Relaxed surfaces of ReNb3 (Fm-3m)

Miller indices refer to the conventional cell with roughly a = 6.5 Å. A slab's termination, or an adsorbate's site, needn't be the most stable one. Unless it was free, the lattice is the bulk crystal's, which may come from another functional.

A (110) slab (21 Nb and 7 Re atoms), relaxed in r2SCAN:
28
Lattice="4.5734 0 0 0 6.4678 0 0 0 28.5002" pbc="T T F"
Nb 0 3.234 7.321
Nb 2.287 1.58 7.42
Nb 2.287 4.888 7.42
Re 0 0 7.575
Re 2.287 3.234 9.626
Nb 2.287 0 9.681
Nb 0 1.63 9.666
Nb 0 4.838 9.666
Re 0 0 11.97
Nb 2.287 1.617 11.963
Nb 0 3.234 11.951
Nb 2.287 4.85 11.963
Nb 2.287 0 14.25
Nb 0 1.618 14.25
Re 2.287 3.234 14.25
Nb 0 4.85 14.25
Re 0 0 16.53
Nb 2.287 1.617 16.537
Nb 0 3.234 16.549
Nb 2.287 4.85 16.537
Nb 2.287 0 18.819
Nb 0 1.63 18.834
Nb 0 4.838 18.834
Re 2.287 3.234 18.874
Re 0 0 20.926
Nb 2.287 1.58 21.08
Nb 2.287 4.888 21.08
Nb 0 3.234 21.179

A (111) slab (24 Nb and 8 Re atoms), relaxed in r2SCAN:
32
Lattice="4.5734 0 0 0 7.9214 0 0 0 29.7167" pbc="T T F"
Nb 0 2.723 7.695
Nb 2.287 1.25 8.435
Nb 0 5.352 8.432
Re 0 0.047 9.331
Re 2.287 3.911 9.267
Nb 2.287 6.567 10.097
Nb 0 2.656 10.259
Nb 2.287 1.304 11.121
Nb 0 5.293 11.075
Nb 2.287 3.984 12.06
Nb 0 7.897 12.054
Re 0 2.645 13.002
Re 2.287 6.595 12.978
Nb 2.287 1.316 13.936
Nb 0 5.284 13.927
Nb 0 0 14.859
Nb 2.287 3.961 14.858
Nb 0 2.644 15.78
Nb 2.287 6.598 15.79
Re 2.287 1.316 16.715
Re 0 5.287 16.739
Nb 2.287 3.985 17.663
Nb 0 7.898 17.657
Nb 0 2.657 18.596
Nb 2.287 6.589 18.642
Nb 2.287 1.305 19.458
Nb 0 5.315 19.62
Re 2.287 3.914 20.386
Re 0 0.05 20.45
Nb 0 2.711 21.282
Nb 2.287 6.531 21.284
Nb 2.287 1.238 22.022

A (331) slab (42 Nb and 14 Re atoms), relaxed in r2SCAN:
56
Lattice="4.5734 0 0 0 19.935 0 0 0 25.1667" pbc="T T F"
Nb 0 3.1 7.644
Nb 2.287 1.45 7.88
Nb 0 11.481 8.005
Re 0 0.007 8.364
Re 2.287 9.942 8.365
Nb 0 8.416 8.529
Nb 2.287 18.328 8.545
Nb 2.287 6.765 8.758
Nb 0 16.736 8.795
Nb 2.287 15.15 9.243
Nb 0 5.25 9.292
Re 2.287 3.638 9.558
Re 0 13.631 9.701
Nb 2.287 12.098 9.968
Nb 0 2.105 10.053
Nb 2.287 0.51 10.381
Nb 0 10.502 10.383
Nb 2.287 8.903 10.719
Nb 0 18.844 10.728
Re 0 7.338 11.049
Re 2.287 17.278 11.044
Nb 2.287 5.784 11.448
Nb 0 15.729 11.439
Nb 0 4.225 11.848
Nb 2.287 14.19 11.845
Nb 2.287 2.643 12.228
Nb 0 12.598 12.24
Re 0 1.049 12.583
Re 2.287 11.017 12.583
Nb 0 9.435 12.927
Nb 2.287 19.39 12.939
Nb 2.287 7.844 13.322
Nb 0 17.809 13.318
Nb 0 6.304 13.728
Nb 2.287 16.25 13.718
Re 2.287 4.755 14.123
Re 0 14.696 14.117
Nb 0 3.189 14.439
Nb 2.287 13.13 14.447
Nb 2.287 1.588 14.786
Nb 0 11.531 14.783
Nb 0 19.929 15.113
Nb 2.287 9.935 15.199
Re 0 8.403 15.466
Re 2.287 18.396 15.609
Nb 2.287 6.884 15.924
Nb 0 16.783 15.875
Nb 0 5.298 16.372
Nb 2.287 15.269 16.409
Nb 2.287 3.706 16.622
Nb 0 13.618 16.638
Re 0 2.091 16.803
Re 2.287 12.091 16.801
Nb 0 10.553 17.161
Nb 2.287 0.649 17.286
Nb 0 18.934 17.523

A (211) slab (24 Nb and 8 Re atoms), relaxed in r2SCAN:
32
Lattice="4.5734 0 0 0 11.2025 0 0 0 24.0216" pbc="T T F"
Nb 0 5.799 7.426
Nb 0 2.923 7.523
Nb 0 8.447 7.531
Re 0 0.065 7.716
Nb 2.287 1.889 8.627
Nb 2.287 4.715 8.686
Re 2.287 7.455 8.737
Nb 2.287 10.252 8.694
Nb 0 0.955 10.031
Re 0 3.754 9.974
Nb 0 6.513 10.048
Nb 0 9.3 10.014
Re 2.287 0.001 11.342
Nb 2.287 2.811 11.326
Nb 2.287 5.594 11.347
Nb 2.287 8.397 11.374
Nb 0 10.274 12.648
Nb 0 1.874 12.674
Nb 0 4.657 12.695
Re 0 7.467 12.68
Nb 2.287 0.955 13.974
Re 2.287 3.715 14.048
Nb 2.287 6.514 13.991
Nb 2.287 9.371 14.008
Re 0 0.013 15.285
Nb 0 2.754 15.335
Nb 0 8.419 15.327
Nb 0 5.579 15.395
Re 2.287 7.403 16.305
Nb 2.287 4.545 16.499
Nb 2.287 10.224 16.49
Nb 2.287 1.669 16.596
